Relaxed structures: Fm-3m PaN(100) on P4/nmm CuMnAs(001)

5 cells of PaN(100) on 4 of CuMnAs(001), with [031] along [100]; the film is strained by −3.2% and −3.2% in the plane and +3.0% along its normal. The learned potential PET-MAD placed the film on the substrate, for up to three pairs of terminations. DFT then relaxed up to 6 Å on each side of the interface, with the rest of the substrate held and the rest of the film rigid, and the same atoms of each slab alone.

The interface (16 As, 16 Cu, 16 Mn, 25 N and 25 Pa atoms), relaxed in r2SCAN+rVV10:
98
Lattice="7.5535 0 0 0 7.5535 0 0 0 38.4" pbc="T T F"
As 0 0 7.303
As 3.777 0 7.303
As 0 3.777 7.303
As 3.777 3.777 7.303
Mn 1.888 1.888 7.778
Mn 5.665 1.888 7.778
Mn 1.888 5.665 7.778
Mn 5.665 5.665 7.778
Mn 0 0 9.787
Mn 3.777 0 9.787
Mn 0 3.777 9.787
Mn 3.777 3.777 9.787
As 1.888 1.888 10.262
As 5.665 1.888 10.262
As 1.888 5.665 10.262
As 5.665 5.665 10.262
Cu 1.888 0 11.917
Cu 5.665 0 11.917
Cu 0 1.888 11.917
Cu 3.777 1.888 11.917
Cu 1.888 3.777 11.917
Cu 5.665 3.777 11.917
Cu 0 5.665 11.917
Cu 3.777 5.665 11.917
As 0.004 0.003 13.573
As 3.773 0.006 13.567
As 0.002 3.772 13.572
As 3.77 3.774 13.566
Mn 5.664 5.666 13.991
Mn 1.885 1.888 14.065
Mn 5.665 1.889 14.067
Mn 1.887 5.665 14.066
Mn 0.02 0.024 16.079
Mn 3.752 0.023 16.063
Mn 0.015 3.756 16.075
Mn 3.755 3.758 16.059
As 5.672 5.674 16.421
As 1.882 1.891 16.533
As 5.664 1.888 16.543
As 1.876 5.663 16.54
Cu 3.812 5.683 18.043
Cu 5.635 3.824 18.066
Cu 7.511 5.638 18.103
Cu 5.681 7.521 18.086
Cu 3.769 1.884 18.194
Cu 7.548 1.897 18.228
Cu 1.898 3.775 18.207
Cu 1.886 7.551 18.206
Pa 4.939 3.259 20.829
Pa 3.503 6.348 20.825
Pa 6.58 0.197 20.855
Pa 1.97 1.778 20.865
Pa 0.436 4.716 20.858
N 7.175 2.476 21.043
N 4.325 0.993 21.108
N 2.735 4.121 21.094
N 5.714 5.505 21.13
N 1.259 6.97 21.063
N 6.491 0.247 23.44
N 5.005 3.262 23.42
N 0.471 4.783 23.443
N 3.486 6.271 23.415
Pa 4.239 0.998 23.495
N 1.976 1.747 23.461
Pa 7.265 2.503 23.485
Pa 2.727 4.016 23.492
Pa 5.753 5.525 23.502
Pa 1.222 7.043 23.488
Pa 6.507 0.241 25.987
N 4.242 0.997 25.989
Pa 1.974 1.752 25.987
N 7.263 2.507 25.989
Pa 4.996 3.263 25.987
N 2.731 4.018 25.989
Pa 0.464 4.774 25.987
N 5.753 5.529 25.989
Pa 3.485 6.284 25.987
N 1.22 7.04 25.989
Pa 4.241 0.996 28.501
Pa 7.263 2.507 28.501
Pa 2.73 4.017 28.501
Pa 5.752 5.528 28.501
Pa 1.22 7.039 28.501
N 6.503 0.246 28.606
N 1.971 1.757 28.606
N 4.992 3.267 28.606
N 0.46 4.778 28.606
N 3.481 6.289 28.606
Pa 6.506 0.245 30.967
N 4.226 1.004 31.021
Pa 1.974 1.756 30.967
N 7.248 2.515 31.021
Pa 4.995 3.266 30.967
N 2.716 4.026 31.021
Pa 0.463 4.777 30.967
N 5.737 5.536 31.021
Pa 3.484 6.288 30.967
N 1.205 7.047 31.021

The strained slab of Fm-3m PaN(100) alone (25 N and 25 Pa atoms), relaxed in r2SCAN+rVV10:
50
Lattice="7.5535 0 0 0 7.5535 0 0 0 24" pbc="T T F"
Pa 6.504 0.243 7.042
N 4.238 0.998 6.96
Pa 1.972 1.754 7.042
N 7.259 2.509 6.96
Pa 4.993 3.264 7.042
N 2.727 4.02 6.96
Pa 0.461 4.775 7.042
N 5.748 5.53 6.96
Pa 3.483 6.286 7.042
N 1.216 7.041 6.96
N 6.505 0.242 9.487
Pa 4.239 0.998 9.516
N 1.973 1.753 9.487
Pa 7.26 2.508 9.516
N 4.994 3.264 9.487
Pa 2.728 4.019 9.516
N 0.462 4.774 9.487
Pa 5.749 5.53 9.516
N 3.483 6.285 9.486
Pa 1.217 7.04 9.516
Pa 6.505 0.242 11.997
N 4.24 0.998 11.999
Pa 1.973 1.753 11.997
N 7.261 2.508 11.999
Pa 4.994 3.264 11.997
N 2.729 4.019 11.999
Pa 0.462 4.774 11.997
N 5.751 5.53 11.999
Pa 3.483 6.285 11.997
N 1.218 7.04 11.999
Pa 4.239 0.997 14.511
Pa 7.261 2.507 14.511
Pa 2.728 4.018 14.511
Pa 5.75 5.529 14.511
Pa 1.218 7.04 14.511
N 6.501 0.247 14.616
N 1.969 1.758 14.616
N 4.99 3.268 14.616
N 0.458 4.779 14.616
N 3.48 6.29 14.616
Pa 6.504 0.246 16.977
N 4.224 1.005 17.031
Pa 1.972 1.756 16.977
N 7.246 2.516 17.031
Pa 4.993 3.267 16.977
N 2.714 4.027 17.031
Pa 0.461 4.778 16.977
N 5.735 5.537 17.031
Pa 3.482 6.288 16.977
N 1.203 7.048 17.031

The interface (16 As, 16 Cu, 16 Mn, 25 N and 25 Pa atoms), relaxed in r2SCAN+rVV10:
98
Lattice="7.5535 0 0 0 7.5535 0 0 0 38.4" pbc="T T F"
Cu 1.888 0 7.313
Cu 5.665 0 7.313
Cu 0 1.888 7.313
Cu 3.777 1.888 7.313
Cu 1.888 3.777 7.313
Cu 5.665 3.777 7.313
Cu 0 5.665 7.313
Cu 3.777 5.665 7.313
As 0 0 8.968
As 3.777 0 8.968
As 0 3.777 8.968
As 3.777 3.777 8.968
Mn 1.888 1.888 9.443
Mn 5.665 1.888 9.443
Mn 1.888 5.665 9.443
Mn 5.665 5.665 9.443
Mn 0 0 11.452
Mn 3.777 0 11.452
Mn 0 3.777 11.452
Mn 3.777 3.777 11.452
As 1.888 1.888 11.927
As 5.665 1.888 11.927
As 1.888 5.665 11.927
As 5.665 5.665 11.927
Cu 0.007 1.889 13.575
Cu 3.769 1.888 13.575
Cu 1.89 3.783 13.581
Cu 5.664 3.784 13.575
Cu 0.006 5.663 13.581
Cu 3.77 5.667 13.581
Cu 1.886 7.547 13.581
Cu 5.665 7.546 13.575
As 0.005 3.785 15.201
As 3.768 3.783 15.201
As 0.007 7.547 15.201
As 3.77 7.546 15.202
Mn 1.887 1.888 15.735
Mn 5.665 1.889 15.662
Mn 5.664 5.665 15.735
Mn 1.888 5.665 15.82
Mn 0.012 0.043 17.68
Mn 3.762 3.73 17.679
Mn 7.508 3.793 17.679
Mn 3.82 7.542 17.681
As 5.666 1.891 18.126
As 1.885 1.888 18.221
As 5.661 5.665 18.221
As 1.887 5.665 18.378
Pa 2.582 0.396 20.839
Pa 1.165 3.383 20.839
Pa 4.155 4.959 20.837
Pa 7.145 6.375 20.838
Pa 5.65 1.89 20.988
N 0.341 1.094 21.066
N 3.405 2.687 21.068
N 6.444 4.136 21.069
N 4.856 7.198 21.066
N 1.872 5.665 21.272
N 2.631 0.371 23.421
N 1.115 3.409 23.42
N 4.132 4.909 23.42
N 7.169 6.425 23.42
Pa 0.367 1.131 23.497
N 5.65 1.89 23.507
Pa 3.38 2.649 23.497
Pa 6.409 4.16 23.498
Pa 1.874 5.667 23.536
Pa 4.891 7.173 23.497
Pa 2.628 0.38 25.993
N 0.363 1.135 25.994
Pa 5.649 1.891 25.993
N 3.385 2.646 25.994
Pa 1.117 3.401 25.993
N 6.406 4.157 25.994
Pa 4.139 4.912 25.993
N 1.874 5.668 25.994
Pa 7.16 6.423 25.993
N 4.895 7.178 25.994
Pa 0.363 1.134 28.507
Pa 3.384 2.645 28.507
Pa 6.405 4.156 28.507
Pa 1.873 5.667 28.507
Pa 4.895 7.177 28.507
N 2.624 0.385 28.612
N 5.646 1.895 28.612
N 1.114 3.406 28.612
N 4.135 4.917 28.612
N 7.157 6.427 28.612
Pa 2.627 0.383 30.973
N 0.348 1.143 31.027
Pa 5.649 1.894 30.973
N 3.369 2.653 31.027
Pa 1.117 3.405 30.973
N 6.391 4.164 31.027
Pa 4.138 4.915 30.973
N 1.859 5.675 31.027
Pa 7.159 6.426 30.973
N 4.88 7.186 31.027
